Relaxed point defects in Ag2W2O7 (P-1)

Each is one defect in a periodic cell, named by the atoms that it adds and removes. Nearby atoms may have rearranged, and its site needn't be the most stable one. Unless it was free, the lattice is the bulk crystal's, which may come from another functional.

W in place of one O atom (Ag16O55W17, charge -2), loosely relaxed in r2SCAN:
88
Lattice="-6.4598 -2.1258 -7.4087 7.2828 4.6308 -7.0811 3.8479 -9.1143 -7.1842" pbc="T T T"
W 2.962 -7.697 -19.722
Ag 3.809 -4.432 -18.27
O 2.442 -7.134 -18.114
Ag 5.894 -6.435 -17.78
O 4.869 -3.485 -16.456
W 6.78 -3.561 -16.278
Ag 3.282 -6.369 -16.211
O 0.706 -5.392 -15.838
O 6.567 -5.521 -15.69
O 2.459 -3.387 -15.421
O 2.645 -8.317 -14.935
O 4.246 -1.362 -14.744
W 4.114 -3.074 -14.607
O -1.665 -10.241 -14.545
O -0.027 -3.302 -14.435
O 4.136 -5.418 -14.342
O 6 -3.508 -14.224
W 0.108 -5.658 -14.104
W 1.913 1.211 -14.116
O 0.073 -7.38 -13.955
O 1.755 -0.501 -14.029
W 6.018 -5.799 -13.899
O 3.529 1.57 -13.346
O 7.72 -5.421 -13.16
O 1.681 -5.213 -13.208
O 3.543 -3.381 -12.867
O 9.605 -3.386 -12.847
Ag 0.879 -2.204 -12.752
Ag -0.907 -9.126 -12.723
W -2.669 -5.46 -12.677
O -2.615 -7.198 -12.471
Ag 6.992 -2.443 -12.461
O -0.784 -5.118 -12.368
O -0.858 -0.325 -12.399
O 1.038 1.677 -12.364
O 3.286 -7.294 -12.346
W 3.303 -5.564 -12.289
O 5.086 -0.42 -12.322
O 5.225 -5.346 -12.107
Ag -1.943 -2.097 -11.27
O -3.274 -4.843 -11.089
Ag 4.43 -2.24 -11.126
O 1.848 -1.548 -10.892
O 4.731 1.912 -10.871
O 0.1 -8.717 -10.782
O 2.54 -5.291 -10.612
Ag 0.13 -3.783 -10.62
O 7.941 -1.7 -10.579
Ag 6.378 -4.303 -10.395
O -0.595 -1.239 -9.529
O 3.62 -8.32 -9.366
O 1.336 0.783 -9.418
O -0.228 -6.327 -9.331
O 5.515 -6.285 -9.275
O 5.416 -1.342 -9.266
W 1.299 -0.947 -9.312
Ag -2.281 -4.282 -9.209
O 7.322 0.64 -9.21
Ag 3.858 -3.957 -9.098
W 7.314 -1.101 -9.018
Ag 5.607 2.578 -8.957
W 1.355 -5.325 -8.785
O -4.909 -3.183 -8.807
O -3.065 -1.162 -8.476
O 2.949 -1.249 -8.416
O 1.19 -8.176 -8.299
O 2.889 -6.065 -7.833
W -1.415 -0.913 -7.699
O 4.624 0.881 -7.644
W 2.852 -7.899 -7.516
O -1.341 -3.181 -7.475
W 4.559 -0.836 -7.51
O 0.556 -1.405 -7.397
W 0.622 -3.626 -7.244
O 4.702 -3.169 -7.19
O 6.382 3.722 -7.154
O 0.498 -5.451 -6.911
O 2.108 1.595 -6.634
O 2.248 -3.229 -6.318
O -1.816 -1.155 -5.917
O 3.898 -1.102 -5.814
Ag 1.391 -0.335 -5.49
W -1.996 -3.324 -5.375
O -0.153 -3.251 -5.21
Ag -1.198 -0.152 -3.972
O 2.225 0.533 -3.561
Ag 0.878 -2.211 -3.417
W 1.666 1.097 -1.956

W in place of one O atom (Ag16O55W17, charge +3, atomic moments summing to 0.9 μB), loosely relaxed in r2SCAN:
88
Lattice="-6.4598 -2.1258 -7.4087 7.2828 4.6308 -7.0811 3.8479 -9.1143 -7.1842" pbc="T T T"
W 2.99 -7.682 -19.695
Ag 3.777 -4.379 -18.312
O 2.54 -7.09 -18.089
O 4.846 -3.542 -16.446
W 6.712 -3.653 -16.295
Ag 3.302 -6.351 -16.123
O 0.752 -5.436 -15.794
O 6.579 -5.529 -15.658
O 2.449 -3.38 -15.387
O 2.586 -8.271 -14.895
O 4.27 -1.367 -14.77
O -1.714 -10.24 -14.588
W 4.082 -3.059 -14.551
O -0.053 -3.327 -14.464
O 4.16 -5.351 -14.267
O 5.999 -3.474 -14.25
W 1.922 1.181 -14.151
W 0.151 -5.627 -14.069
O 1.738 -0.521 -14.073
O 0.116 -7.337 -13.899
W 6.031 -5.753 -13.846
O 3.545 1.516 -13.36
O 7.717 -5.365 -13.115
O 1.713 -5.141 -13.131
O 9.587 -3.349 -12.899
Ag -0.883 -9.117 -12.845
O 3.575 -3.291 -12.785
Ag 0.832 -2.213 -12.764
W -2.628 -5.444 -12.662
O -2.644 -7.183 -12.48
Ag 6.971 -2.386 -12.503
O -0.878 -0.302 -12.374
O 1.051 1.681 -12.402
O 3.275 -7.215 -12.304
O -0.798 -5.113 -12.336
O 5.164 -0.452 -12.317
W 3.312 -5.5 -12.189
O 5.227 -5.285 -12.046
Ag -1.904 -2.099 -11.324
O -3.31 -4.838 -11.127
Ag 4.363 -2.228 -11.032
O 1.712 -1.369 -10.945
O 4.755 1.868 -10.878
O -0.077 -8.819 -10.81
Ag 2.275 2.564 -10.696
O 7.878 -1.807 -10.571
O 2.611 -5.277 -10.489
Ag 6.598 -4.408 -10.375
Ag 0.311 -3.528 -10.256
O -0.629 -1.169 -9.522
O 3.636 -8.361 -9.391
O -0.265 -6.344 -9.431
O 1.315 0.923 -9.359
O 5.52 -6.299 -9.325
O 5.402 -1.439 -9.276
W 1.275 -0.811 -9.321
O 7.293 0.576 -9.266
Ag -2.382 -4.231 -9.21
Ag 4.097 -4.269 -9.03
W 7.307 -1.148 -9.02
Ag 5.589 2.518 -8.944
O -4.895 -3.193 -8.835
W 1.218 -5.483 -8.721
O 2.915 -1.274 -8.494
O -3.106 -1.164 -8.463
O 1.184 -8.198 -8.377
O 2.855 -6.129 -7.925
W -1.462 -0.858 -7.695
O 4.588 0.826 -7.664
W 2.845 -7.971 -7.543
O -1.324 -3.195 -7.492
W 4.516 -0.885 -7.539
O 0.534 -1.363 -7.41
W 0.595 -3.488 -7.231
O 4.727 -3.201 -7.191
O 6.374 3.716 -7.169
O 0.498 -5.412 -6.945
O 2.091 1.655 -6.568
O 2.241 -3.261 -6.465
O -1.808 -1.168 -5.915
O 3.859 -1.151 -5.845
Ag 1.399 -0.333 -5.516
W -2.01 -3.355 -5.386
O -0.117 -3.238 -5.302
Ag -1.164 -0.16 -4.013
O 2.24 0.522 -3.613
Ag 0.833 -2.247 -3.41
W 1.681 1.071 -2.025

W in place of one O atom (Ag16O55W17, charge +1, atomic moments summing to 0.9 μB), loosely relaxed in r2SCAN:
88
Lattice="-6.4598 -2.1258 -7.4087 7.2828 4.6308 -7.0811 3.8479 -9.1143 -7.1842" pbc="T T T"
W 2.991 -7.676 -19.687
Ag 3.804 -4.413 -18.29
O 2.517 -7.092 -18.083
O 4.843 -3.569 -16.437
W 6.739 -3.593 -16.299
Ag 3.276 -6.372 -16.128
O 0.699 -5.435 -15.833
O 6.587 -5.543 -15.663
O 2.447 -3.425 -15.414
O 2.589 -8.302 -14.902
O 4.248 -1.392 -14.777
O -1.697 -10.255 -14.578
W 4.084 -3.089 -14.577
O -0.035 -3.325 -14.469
O 4.165 -5.394 -14.28
O 5.984 -3.5 -14.235
W 0.132 -5.65 -14.078
O 1.736 -0.514 -14.051
W 1.918 1.192 -14.148
O 0.08 -7.365 -13.941
W 6.055 -5.769 -13.879
O 3.536 1.535 -13.367
O 1.725 -5.206 -13.194
O 7.726 -5.365 -13.117
O 9.603 -3.357 -12.859
Ag -0.865 -9.148 -12.816
O 3.554 -3.327 -12.811
W -2.655 -5.471 -12.676
Ag 0.842 -2.203 -12.748
O -2.624 -7.207 -12.456
Ag 6.975 -2.41 -12.509
O -0.781 -5.133 -12.38
O -0.876 -0.299 -12.369
O 1.054 1.682 -12.376
O 3.317 -7.264 -12.32
O 5.151 -0.443 -12.344
W 3.328 -5.542 -12.235
O 5.236 -5.295 -12.063
Ag -1.927 -2.106 -11.294
O -3.251 -4.835 -11.103
Ag 4.333 -2.163 -11.091
O 1.782 -1.347 -10.929
O 4.75 1.887 -10.889
O -0.007 -8.791 -10.806
Ag 2.269 2.587 -10.669
O 2.592 -5.304 -10.56
O 7.881 -1.8 -10.593
Ag 6.442 -4.38 -10.346
Ag 0.284 -3.488 -10.276
O -0.615 -1.151 -9.547
O 3.621 -8.348 -9.377
O -0.275 -6.365 -9.365
O 5.508 -6.307 -9.314
O 5.393 -1.417 -9.285
W 1.283 -0.815 -9.307
O 7.312 0.568 -9.259
O 1.304 0.922 -9.339
Ag -2.278 -4.281 -9.22
Ag 3.801 -3.991 -9.038
W 7.302 -1.163 -9.036
Ag 5.593 2.549 -8.954
W 1.295 -5.39 -8.768
O -4.916 -3.208 -8.837
O -3.093 -1.18 -8.483
O 2.931 -1.223 -8.455
O 1.179 -8.185 -8.34
O 2.876 -6.113 -7.879
W -1.447 -0.896 -7.699
O 4.637 0.856 -7.647
W 2.839 -7.935 -7.524
O -1.33 -3.174 -7.489
W 4.543 -0.856 -7.513
O 0.541 -1.378 -7.426
W 0.629 -3.593 -7.278
O 4.712 -3.179 -7.199
O 6.373 3.718 -7.148
O 0.49 -5.431 -6.919
O 2.121 1.635 -6.571
O 2.256 -3.234 -6.36
O -1.823 -1.157 -5.916
O 3.897 -1.111 -5.825
Ag 1.398 -0.364 -5.525
W -1.985 -3.34 -5.399
O -0.13 -3.231 -5.27
Ag -1.191 -0.156 -3.993
O 2.203 0.513 -3.607
Ag 0.872 -2.263 -3.421
W 1.668 1.069 -2.008

W in place of one O atom (Ag16O55W17, charge +5, atomic moments summing to 0.9 μB), loosely relaxed in r2SCAN:
88
Lattice="-6.4598 -2.1258 -7.4087 7.2828 4.6308 -7.0811 3.8479 -9.1143 -7.1842" pbc="T T T"
W 2.96 -7.733 -19.659
Ag 3.729 -4.348 -18.313
O 2.457 -7.129 -18.078
Ag 5.954 -6.498 -17.898
O 4.869 -3.531 -16.472
W 6.731 -3.783 -16.342
Ag 3.256 -6.373 -16.142
O 0.78 -5.441 -15.866
O 6.523 -5.618 -15.677
O 8.429 -3.678 -15.465
O 2.476 -3.367 -15.458
O 2.698 -8.297 -14.819
O 4.288 -1.328 -14.783
O -1.773 -10.227 -14.571
W 4.104 -3.022 -14.605
O -0.032 -3.346 -14.5
O 4.138 -5.401 -14.275
O 6.001 -3.498 -14.285
W 0.156 -5.659 -14.159
W 1.821 1.162 -14.169
O 1.703 -0.542 -14.094
O 0.146 -7.367 -13.982
W 6.059 -5.803 -13.852
O 3.43 1.551 -13.278
O 7.734 -5.423 -13.163
O 1.74 -5.159 -13.23
Ag -0.968 -9.045 -12.858
O 9.514 -3.345 -12.896
O 3.596 -3.279 -12.838
Ag 0.825 -2.256 -12.747
W -2.494 -5.43 -12.573
Ag 6.986 -2.385 -12.598
O -2.57 -7.174 -12.432
W 3.354 -5.521 -12.393
W 5.073 1.348 -12.45
O 0.996 1.656 -12.386
O 3.309 -7.231 -12.334
O -0.679 -5.134 -12.347
O 5.207 -0.378 -12.316
O -0.896 -0.348 -12.321
O 5.249 -5.291 -12.086
Ag -1.958 -2.094 -11.307
Ag 4.395 -2.22 -11.085
O -3.196 -4.819 -11.048
O 1.705 -1.337 -10.935
O -0.043 -8.964 -10.845
O 4.656 1.876 -10.824
O 7.839 -1.75 -10.656
O 2.537 -5.289 -10.583
Ag 6.584 -4.403 -10.429
Ag 0.215 -3.423 -10.162
O -0.103 -6.467 -9.679
O 3.62 -8.359 -9.379
O -0.604 -1.215 -9.413
O 5.442 -6.233 -9.299
O 5.398 -1.454 -9.295
W 1.317 -0.813 -9.301
O 7.27 0.588 -9.275
O 1.328 0.916 -9.33
W 5.485 -7.97 -9.14
W 1.342 -5.55 -9.146
Ag -2.337 -4.186 -9.118
Ag 4.129 -4.236 -9.066
W 7.313 -1.139 -9.067
Ag 5.577 2.48 -8.939
O -4.851 -3.159 -8.784
O 2.924 -1.323 -8.477
O -3.145 -1.047 -8.348
O 2.747 -6.132 -8.005
W -1.483 -0.864 -7.648
O 4.583 0.804 -7.645
W 2.771 -7.988 -7.528
W 4.546 -0.906 -7.536
O 0.528 -5.068 -7.42
O -1.346 -3.116 -7.372
O 0.597 -1.44 -7.328
O 4.736 -3.229 -7.175
O 6.351 3.689 -7.167
W 0.557 -3.326 -6.796
O 2.089 1.61 -6.552
O 2.27 -3.277 -6.274
O -1.752 -1.184 -5.826
O 3.897 -1.193 -5.835
Ag 1.494 -0.307 -5.417
O -0.114 -3.226 -5.12
Ag -1.111 -0.171 -3.973
O 2.272 0.577 -3.508
Ag 0.96 -2.234 -3.255

W in place of one O atom (Ag16O55W17, charge +7, atomic moments summing to 0.9 μB), loosely relaxed in r2SCAN:
88
Lattice="-6.4598 -2.1258 -7.4087 7.2828 4.6308 -7.0811 3.8479 -9.1143 -7.1842" pbc="T T T"
W 3.009 -7.658 -19.646
Ag 3.667 -4.322 -18.291
O 2.436 -7.02 -18.104
O 4.92 -3.406 -16.49
W 6.723 -3.755 -16.334
Ag 3.251 -6.282 -16.218
O 0.788 -5.54 -15.86
O 6.519 -5.574 -15.791
O 2.484 -3.393 -15.47
O 8.43 -3.802 -15.446
O 2.642 -8.145 -14.913
O 4.309 -1.347 -14.659
O -1.84 -10.12 -14.559
W 4.097 -3.038 -14.586
O -0.06 -3.494 -14.502
O 4.164 -5.447 -14.358
O 6.003 -3.551 -14.261
W 0.129 -5.801 -14.181
O 1.886 -0.415 -14.081
W 1.924 1.294 -14.144
O 0.098 -7.506 -14.018
W 6.123 -5.82 -13.894
O 1.743 -5.324 -13.254
O 7.811 -5.524 -13.243
Ag 0.389 -1.767 -13.236
O 9.465 -3.364 -12.89
Ag -0.971 -9.135 -12.766
O 3.607 -3.385 -12.841
W 3.418 -5.592 -12.528
Ag 6.978 -2.545 -12.539
W -2.512 -5.511 -12.44
O 1.041 1.752 -12.386
O -2.571 -7.251 -12.332
O 3.404 -7.297 -12.338
O -0.616 -5.291 -12.292
W 5.078 1.405 -12.287
O 5.334 -5.379 -12.172
O -0.824 -0.269 -12.176
O 5.01 -0.295 -12.043
Ag 0.39 -3.719 -11.389
Ag -1.947 -2.119 -11.208
Ag 4.397 -2.302 -11.106
O 0 -8.701 -10.872
O -3.032 -4.911 -10.859
O 1.537 -2.043 -10.813
O 4.536 2.099 -10.759
O 2.696 -5.176 -10.675
O 7.776 -1.775 -10.658
Ag 2.057 2.547 -10.576
Ag 6.603 -4.491 -10.446
O 1.429 0.525 -9.687
O 3.586 -8.272 -9.376
O -0.044 -6.373 -9.385
O 5.371 -6.165 -9.308
W 1.432 -5.372 -9.326
O 5.36 -1.601 -9.262
W 1.272 -1.138 -9.312
W 5.459 -7.901 -9.161
O -0.647 -1.392 -9.247
O 7.178 0.515 -9.195
Ag 4.202 -4.198 -9.062
Ag -2.269 -4.173 -8.967
W 7.274 -1.215 -9.04
O -4.859 -3.035 -8.806
Ag 5.561 2.388 -8.823
O 2.858 -1.561 -8.395
O 1.027 -3.882 -8.287
O -3.195 -0.945 -8.346
O 2.434 -6.163 -7.961
O 4.523 0.638 -7.668
W -1.548 -0.701 -7.648
W 2.741 -8.005 -7.524
W 4.487 -1.071 -7.506
O -1.241 -3.359 -7.151
O 0.573 -1.243 -7.179
O 4.701 -3.355 -7.076
O 6.398 3.715 -7.146
O 2.107 1.592 -6.727
W 0.554 -3.021 -6.635
O -3.763 -2.926 -6.229
O 2.2 -3.285 -5.94
O -1.8 -1.082 -5.878
O 3.934 -1.298 -5.759
Ag 1.498 -0.145 -5.341
O -0.197 -3.064 -4.927
Ag -1.187 -0.157 -3.926
O 2.33 0.691 -3.503
Ag 0.943 -2.225 -3.114

W in place of one Ag atom (Ag15O56W17, charge +5), loosely relaxed in r2SCAN:
88
Lattice="-6.4598 -2.1258 -7.4087 7.2828 4.6308 -7.0811 3.8479 -9.1143 -7.1842" pbc="T T T"
W 2.944 -7.686 -19.706
Ag 3.657 -4.419 -18.384
O 2.401 -7.033 -18.15
O 4.78 -3.602 -16.61
W 6.634 -3.439 -16.427
Ag 3.348 -6.419 -16.248
O 0.726 -5.446 -15.996
O 6.66 -5.551 -15.897
O 2.41 -3.346 -15.556
O 2.492 -8.228 -15.05
O 4.26 -1.365 -14.83
W 4.06 -3.069 -14.732
O 4.255 -5.389 -14.453
O 6.036 -3.436 -14.507
O 0.033 -3.482 -14.416
W 0.259 -5.449 -14.258
O 0.064 -7.37 -14.07
W 6.155 -5.821 -14.129
O -1.589 -9.801 -14.027
O 1.699 -0.589 -14.002
W 1.86 1.113 -14.015
O 1.857 -5.375 -13.419
O 7.8 -5.424 -13.339
O 3.463 1.468 -13.121
W -0.526 -8.735 -13.042
O 3.623 -3.343 -12.989
O 9.444 -3.323 -12.914
Ag 0.899 -2.327 -12.66
O -2.074 -7.441 -12.619
W -2.464 -5.598 -12.624
Ag 6.925 -2.443 -12.62
W 3.525 -5.557 -12.403
O -0.586 -5.242 -12.413
O 5.404 -5.331 -12.282
O -0.919 -0.297 -12.319
W 5.174 1.348 -12.299
O 1.015 1.667 -12.295
O 3.378 -7.289 -12.176
O 5.158 -0.313 -11.841
Ag -1.713 -2.265 -11.28
O -0.331 -8.772 -11.164
O -3.005 -5.205 -11.005
Ag 4.285 -2.344 -11.024
O 2.943 -4.886 -10.874
O 4.852 2.371 -10.871
O 1.834 -1.679 -10.792
O 7.763 -1.592 -10.727
Ag 0.414 -4.356 -10.549
Ag 6.48 -4.422 -10.491
Ag 2.099 2.432 -10.52
O -0.493 -6.382 -9.646
O 5.646 -6.34 -9.396
O -0.72 -1.318 -9.422
O 1.229 0.601 -9.355
O 7.191 0.675 -9.251
O 5.341 -1.406 -9.19
W 1.226 -1.127 -9.235
O 3.763 -8.265 -9.117
Ag -2.282 -4.198 -9.052
W 7.247 -1.056 -9.133
Ag 3.855 -4.375 -8.947
Ag 5.532 2.514 -8.733
O 0.949 -3.218 -8.619
O -4.863 -3.097 -8.642
O -3.083 -1.28 -8.572
O 1.138 -8.182 -8.544
O 2.835 -1.315 -8.204
O 2.792 -6.074 -7.723
W -1.48 -0.816 -7.718
W 2.645 -7.78 -7.588
W 4.483 -1.018 -7.453
O 4.675 0.684 -7.452
O 4.757 -3.286 -7.219
O -1.458 -2.976 -7.13
O 0.332 -1.178 -7.147
O 6.476 3.793 -7.072
O 0.174 -5.181 -6.844
W 0.561 -3.514 -6.839
O 2.18 1.593 -6.816
O 2.29 -3.496 -6.089
O -2.75 -0.525 -6.091
O 4.023 -1.413 -5.665
Ag 1.287 -0.15 -5.501
O -0.17 -2.945 -5.089
Ag -1.218 -0.15 -3.955
O 2.281 0.465 -3.711
Ag 0.972 -2.154 -3.249
W 1.785 1.036 -2.119

W in place of one Ag atom (Ag15O56W17, charge +4, atomic moments summing to 0.9 μB), loosely relaxed in r2SCAN:
88
Lattice="-6.4598 -2.1258 -7.4087 7.2828 4.6308 -7.0811 3.8479 -9.1143 -7.1842" pbc="T T T"
W 2.936 -7.7 -19.704
Ag 3.688 -4.459 -18.357
O 2.372 -7.077 -18.142
O 4.796 -3.611 -16.611
W 6.679 -3.433 -16.441
Ag 3.319 -6.411 -16.25
O 0.718 -5.455 -15.992
O 6.668 -5.556 -15.9
O 2.418 -3.364 -15.557
O 2.543 -8.215 -15.031
O 4.269 -1.365 -14.854
W 4.077 -3.072 -14.755
O 4.253 -5.396 -14.458
O 6.044 -3.448 -14.509
O 0.026 -3.487 -14.442
W 0.253 -5.501 -14.25
W 6.152 -5.816 -14.137
O -1.623 -9.858 -14.037
O 0.067 -7.364 -14.039
O 1.715 -0.591 -14
W 1.86 1.112 -14.013
O 1.856 -5.351 -13.411
O 7.8 -5.426 -13.34
O 3.451 1.481 -13.107
W -0.584 -8.77 -13.042
O 3.643 -3.341 -13.002
O 9.459 -3.343 -12.881
Ag 0.889 -2.351 -12.681
O -2.1 -7.4 -12.636
W -2.469 -5.581 -12.631
Ag 6.937 -2.457 -12.62
W 3.519 -5.542 -12.409
O -0.592 -5.213 -12.415
O 5.402 -5.326 -12.29
O -0.925 -0.314 -12.34
W 5.17 1.37 -12.298
O 1.006 1.649 -12.283
O 3.375 -7.277 -12.175
O 5.153 -0.295 -11.846
Ag -1.727 -2.258 -11.255
O -0.309 -8.73 -11.158
O -3.009 -5.181 -11.009
Ag 4.276 -2.333 -11.04
O 2.95 -4.879 -10.871
O 4.861 2.384 -10.86
O 1.798 -1.696 -10.799
O 7.771 -1.628 -10.715
Ag 0.394 -4.342 -10.555
Ag 6.478 -4.417 -10.5
Ag 2.056 2.46 -10.515
O -0.454 -6.368 -9.621
O 5.629 -6.329 -9.407
O -0.722 -1.326 -9.406
O 1.232 0.599 -9.365
O 7.205 0.655 -9.25
O 5.339 -1.416 -9.213
W 1.207 -1.13 -9.235
O 3.768 -8.269 -9.108
Ag -2.288 -4.189 -9.067
W 7.242 -1.079 -9.123
Ag 3.841 -4.355 -8.945
Ag 5.561 2.504 -8.742
O 0.953 -3.24 -8.62
O -4.851 -3.097 -8.636
O -3.075 -1.243 -8.589
O 1.17 -8.187 -8.512
O 2.836 -1.318 -8.22
O 2.808 -6.073 -7.692
W -1.493 -0.792 -7.662
W 2.669 -7.781 -7.559
W 4.484 -1.014 -7.46
O 4.676 0.691 -7.486
O 4.743 -3.261 -7.224
O 0.343 -1.191 -7.156
O -1.461 -2.99 -7.134
O 6.478 3.776 -7.069
O 0.186 -5.183 -6.815
W 0.555 -3.51 -6.842
O 2.179 1.597 -6.818
O 2.278 -3.461 -6.091
O -2.72 -0.569 -6.117
O 4.019 -1.375 -5.677
Ag 1.292 -0.156 -5.51
O -0.176 -2.926 -5.09
Ag -1.224 -0.126 -3.961
O 2.268 0.46 -3.71
Ag 0.964 -2.151 -3.248
W 1.788 1.045 -2.119
